Relaxed structures: Pnma NaMgF3(001) on P-3m1 CaMg2Bi2(10-11)

2 cells of NaMgF3(001) on 2 of CaMg2Bi2(10-11), with [1-10] along [2-1-1-3]; the film is strained by +4.0% and −3.9% in the plane and −0.2% along its normal. The learned potential PET-MAD placed the film on the substrate, for up to three pairs of terminations. DFT then relaxed up to 6 Å on each side of the interface, with the rest of the substrate held and the rest of the film rigid, and the same atoms of each slab alone.

The interface (28 Bi, 14 Ca, 84 F, 56 Mg and 28 Na atoms), relaxed in r2SCAN+rVV10:
210
Lattice="2.367 8.6799 0 -9.4682 0 0 0 0 56" pbc="T T F"
Mg -4.74 2.019 6.694
Mg -0.006 2.019 6.694
Bi -7.107 3.544 6.998
Bi -2.373 3.544 6.998
Ca -4.738 5.809 7.557
Ca -0.004 5.809 7.557
Bi -7.106 8.034 7.633
Bi -2.372 8.034 7.633
Mg -7.106 0.822 8.506
Mg -2.372 0.822 8.506
Mg -7.1 3.849 9.924
Mg -2.366 3.849 9.924
Bi -4.736 5.39 10.738
Bi -0.001 5.39 10.738
Ca -7.101 7.703 10.981
Ca -2.366 7.703 10.981
Bi -7.101 1.271 11.39
Bi -2.367 1.271 11.39
Mg -4.734 2.792 12.125
Mg 0 2.792 12.125
Mg -4.734 5.819 13.604
Mg 0 5.819 13.604
Bi -7.101 7.34 14.34
Bi -2.367 7.34 14.34
Ca -7.101 0.934 14.672
Ca -2.367 0.934 14.672
Bi -4.734 3.208 15.004
Bi 0 3.208 15.004
Mg -7.101 4.729 15.739
Mg -2.367 4.729 15.739
Mg -7.101 7.755 17.218
Mg -2.367 7.755 17.218
Bi -7.101 0.596 17.953
Bi -2.367 0.596 17.953
Ca -4.734 2.87 18.285
Ca 0 2.87 18.285
Bi -7.101 5.144 18.617
Bi -2.367 5.144 18.617
Mg -4.734 6.665 19.353
Mg 0 6.665 19.353
Mg -7.101 1.012 20.832
Mg -2.367 1.012 20.832
Bi -4.734 2.533 21.567
Bi 0 2.533 21.567
Ca -7.101 4.807 21.899
Ca -2.367 4.807 21.899
Bi -4.734 7.081 22.231
Bi 0 7.081 22.231
Mg -7.101 8.602 22.966
Mg -2.367 8.602 22.966
Mg -4.734 2.949 24.445
Mg 0 2.949 24.445
Bi -7.101 4.469 25.181
Bi -2.367 4.469 25.181
Ca -0.004 6.744 25.534
Ca -4.719 6.751 25.464
Bi 0.011 0.343 25.846
Bi -4.713 0.286 25.858
Mg -2.395 1.859 26.484
Mg -7.032 1.792 26.643
Mg -7.057 4.932 28.045
Mg -2.385 5.036 28.033
Bi -4.796 6.617 28.686
Ca -0.125 0.068 29.054
Bi 0.107 6.288 29.24
Bi -2.512 2.376 29.263
Bi -6.894 2.09 29.594
Ca -2.179 8.447 29.656
Mg 0.023 3.478 29.874
Mg -4.78 4.178 30.065
F -3.111 7.339 31.566
F -3.374 0.331 31.666
F -6.308 4.905 31.66
F -0.366 0.315 31.758
F 0.04 3.171 31.812
F -3.853 4.523 31.9
Na -5.508 7.002 31.928
Na -2.204 2.402 32.366
Na 1.024 5.054 32.398
Mg -8.483 1.59 32.523
Mg 0.421 8.021 32.499
Na -5.401 0.641 32.599
Mg -2.487 5.822 32.572
Mg -5.439 3.738 32.859
F -0.759 6.568 33.008
F -6.853 2.487 33.149
F -7.576 0.003 33.45
F 1.835 6.928 33.519
F -4.153 2.51 33.623
F -1.846 4.272 33.642
F -2.308 0.372 34.14
F -3.534 6.42 34.108
F 0.008 2.029 34.163
F -5.794 4.714 34.419
F 0.915 4.552 34.613
F -5.007 0.169 34.69
Na -0.261 0.09 35.141
Mg -0.705 3.607 35.14
Mg -3.65 1.426 35.215
Na -3.644 4.468 35.211
Mg -7.221 5.825 35.199
Na -1.179 7.108 35.224
Mg -4.29 7.951 35.15
Na -7.151 2.823 35.364
F -5.908 7.101 35.742
F -2.298 2.671 35.755
F -7.374 0.799 36.247
F 0.886 6.85 36.235
F -5.006 2.48 36.273
F -1.461 5.126 36.252
F -3.237 0.316 36.796
F 0.33 2.971 36.756
F -6.82 4.709 36.84
F -3.26 7.286 36.76
F -0.543 0.515 37.307
F -4.094 4.855 37.307
Na -5.352 0.628 37.773
Mg -8.414 1.45 37.848
Mg -5.454 3.619 37.849
Na 0.565 4.968 37.773
Mg -2.496 5.79 37.848
Mg 0.464 7.959 37.849
Na -2.003 2.272 37.925
Na -5.554 6.612 37.925
F -6.814 2.382 38.39
F -0.896 6.723 38.39
F -4.109 2.569 38.9
F -1.752 4.276 38.907
F 1.808 6.909 38.9
F -5.303 8.616 38.907
F -2.334 0.399 39.428
F 0.02 2.105 39.418
F -5.885 4.739 39.428
F -3.53 6.445 39.418
F -5.037 0.21 39.936
F 0.881 4.55 39.936
Na -0.225 0.102 40.402
Na -3.776 4.442 40.402
Mg -3.679 1.448 40.478
Mg -0.721 3.619 40.478
Mg -7.23 5.788 40.478
Mg -4.272 7.959 40.478
Na -7.128 2.8 40.554
Na -1.21 7.139 40.554
F -2.321 2.686 41.02
F -5.871 7.026 41.02
F -7.383 0.795 41.536
F -5.024 2.494 41.53
F -1.465 5.135 41.536
F 0.894 6.834 41.53
F 0.31 2.965 42.049
F -3.241 7.305 42.049
F -3.247 0.326 42.056
F -6.798 4.666 42.056
F -0.543 0.515 42.566
F -4.094 4.855 42.566
Na -5.352 0.628 43.032
Na 0.565 4.968 43.032
Mg -8.414 1.45 43.107
Mg -5.454 3.619 43.108
Mg -2.496 5.79 43.107
Mg 0.464 7.959 43.108
Na -2.003 2.272 43.183
Na -5.554 6.612 43.183
F -6.814 2.382 43.649
F -0.896 6.723 43.649
F -4.109 2.569 44.158
F -1.752 4.276 44.165
F 1.808 6.909 44.158
F -5.303 8.616 44.165
F -2.352 0.427 44.693
F 0 2.117 44.678
F -5.902 4.767 44.693
F -3.551 6.457 44.678
F -5.04 0.214 45.245
F 0.878 4.553 45.245
Na -0.27 0.139 45.69
Na -3.82 4.479 45.69
Mg -3.691 1.471 45.771
Na -7.152 2.841 45.778
Mg -0.731 3.626 45.773
Mg -7.242 5.811 45.771
Na -1.234 7.181 45.778
Mg -4.282 7.965 45.773
F -2.357 2.735 46.344
F -5.908 7.075 46.344
F -7.426 0.852 46.718
F -5.034 2.638 46.68
F -1.508 5.192 46.718
F 0.884 6.978 46.68
F 0.253 2.834 47.343
F -3.298 7.174 47.343
F -3.169 0.363 47.376
F -6.72 4.703 47.376
Mg -8.305 1.342 48.354
Mg -5.479 3.437 48.364
Mg -2.387 5.682 48.354
Mg 0.438 7.777 48.364
F -0.653 0.582 48.462
F -4.204 4.922 48.462
Na -2.253 2.344 48.57
Na -5.803 6.684 48.57
Na -5.188 0.205 48.796
Na 0.73 4.545 48.796
F -7.17 2.754 49.064
F -1.252 7.094 49.064
F -4.373 2.205 49.286
F -1.484 4.282 49.266
F 1.544 6.545 49.286
F -5.035 8.623 49.266

The strained slab of Pnma NaMgF3(001) alone (84 F, 28 Mg and 28 Na atoms), relaxed in r2SCAN+rVV10:
140
Lattice="2.367 8.6799 0 -9.4682 0 0 0 0 30.72" pbc="T T F"
F -2.99 0.704 6.56
F 0.034 2.963 6.579
F -6.539 5.043 6.56
F -3.519 7.301 6.579
F -0.191 0.155 6.766
F -3.741 4.493 6.766
Na -2.186 2.708 7.024
Na -5.739 7.048 7.023
Na -5.112 0.561 7.25
Na 0.808 4.904 7.253
F -6.704 2.325 7.377
F -0.79 6.669 7.384
Mg -8.521 1.563 7.469
Mg -5.428 3.811 7.466
Mg -2.605 5.902 7.47
Mg 0.489 8.152 7.467
F -7.616 0.071 8.489
F -4.185 2.557 8.464
F -1.698 4.412 8.489
F 1.732 6.895 8.462
F 0.084 2.057 9.12
F -3.468 6.395 9.121
F -2.317 0.271 9.16
F -5.871 4.609 9.159
F -4.996 0.178 9.482
F 0.92 4.52 9.484
Na -0.2 0.072 10.057
Mg -3.663 1.442 10.06
Mg -0.707 3.628 10.051
Na -3.754 4.409 10.058
Mg -7.214 5.783 10.06
Mg -4.257 7.968 10.05
Na -7.101 2.781 10.157
Na -1.182 7.118 10.151
F -2.314 2.699 10.593
F -5.865 7.039 10.591
F -5.007 2.487 11.142
F 0.91 6.827 11.141
F -7.36 0.796 11.154
F -1.442 5.136 11.155
F -3.25 0.344 11.685
F 0.319 2.985 11.66
F -6.8 4.685 11.685
F -3.232 7.325 11.661
F -0.542 0.528 12.189
F -4.093 4.867 12.189
Na -5.351 0.641 12.655
Mg -8.412 1.463 12.73
Mg -5.453 3.632 12.731
Na 0.567 4.981 12.655
Mg -2.495 5.803 12.73
Mg 0.465 7.972 12.731
Na -2.002 2.284 12.806
Na -5.553 6.624 12.806
F -6.812 2.395 13.272
F -0.895 6.735 13.272
F -4.108 2.582 13.781
F -1.751 4.289 13.789
F 1.809 6.922 13.781
F -5.302 8.629 13.789
F -2.333 0.412 14.31
F 0.021 2.118 14.3
F -5.884 4.752 14.31
F -3.529 6.458 14.3
F -5.035 0.223 14.818
F 0.882 4.563 14.818
Na -0.224 0.115 15.284
Na -3.775 4.455 15.284
Mg -3.678 1.461 15.36
Na -7.126 2.812 15.436
Mg -0.72 3.632 15.359
Mg -7.228 5.801 15.36
Na -1.209 7.152 15.436
Mg -4.27 7.972 15.359
F -2.319 2.699 15.902
F -5.87 7.039 15.902
F -7.381 0.808 16.418
F -5.023 2.507 16.412
F -1.464 5.148 16.418
F 0.895 6.847 16.412
F -3.246 0.339 16.938
F 0.311 2.978 16.931
F -6.796 4.679 16.938
F -3.24 7.318 16.931
F -0.542 0.528 17.447
F -4.093 4.867 17.447
Na -5.351 0.641 17.914
Na 0.567 4.981 17.914
Mg -8.412 1.463 17.989
Mg -5.453 3.632 17.989
Mg -2.495 5.803 17.989
Mg 0.465 7.972 17.989
Na -2.002 2.284 18.065
Na -5.553 6.624 18.065
F -6.812 2.395 18.531
F -0.895 6.735 18.531
F -4.108 2.582 19.04
F -1.751 4.289 19.047
F 1.809 6.922 19.04
F -5.302 8.629 19.047
F -2.35 0.44 19.574
F 0.001 2.13 19.559
F -5.901 4.779 19.574
F -3.55 6.47 19.559
F -5.038 0.227 20.127
F 0.879 4.566 20.127
Na -0.268 0.152 20.572
Na -3.819 4.492 20.572
Mg -3.69 1.484 20.653
Na -7.15 2.854 20.66
Mg -0.73 3.638 20.655
Mg -7.24 5.824 20.653
Na -1.233 7.194 20.66
Mg -4.281 7.978 20.655
F -2.356 2.748 21.226
F -5.907 7.088 21.226
F -7.424 0.865 21.6
F -5.032 2.651 21.561
F -1.507 5.205 21.6
F 0.885 6.991 21.561
F 0.254 2.846 22.224
F -3.297 7.186 22.224
F -3.168 0.376 22.258
F -6.719 4.716 22.258
Mg -8.304 1.355 23.236
Mg -5.478 3.45 23.245
Mg -2.386 5.695 23.236
Mg 0.439 7.79 23.245
F -0.652 0.595 23.343
F -4.203 4.935 23.343
Na -2.252 2.357 23.452
Na -5.802 6.697 23.452
Na -5.187 0.218 23.678
Na 0.731 4.558 23.678
F -7.168 2.767 23.946
F -1.251 7.107 23.946
F -1.483 4.295 24.148
F -5.034 8.635 24.148
F -4.372 2.217 24.168
F 1.546 6.557 24.168
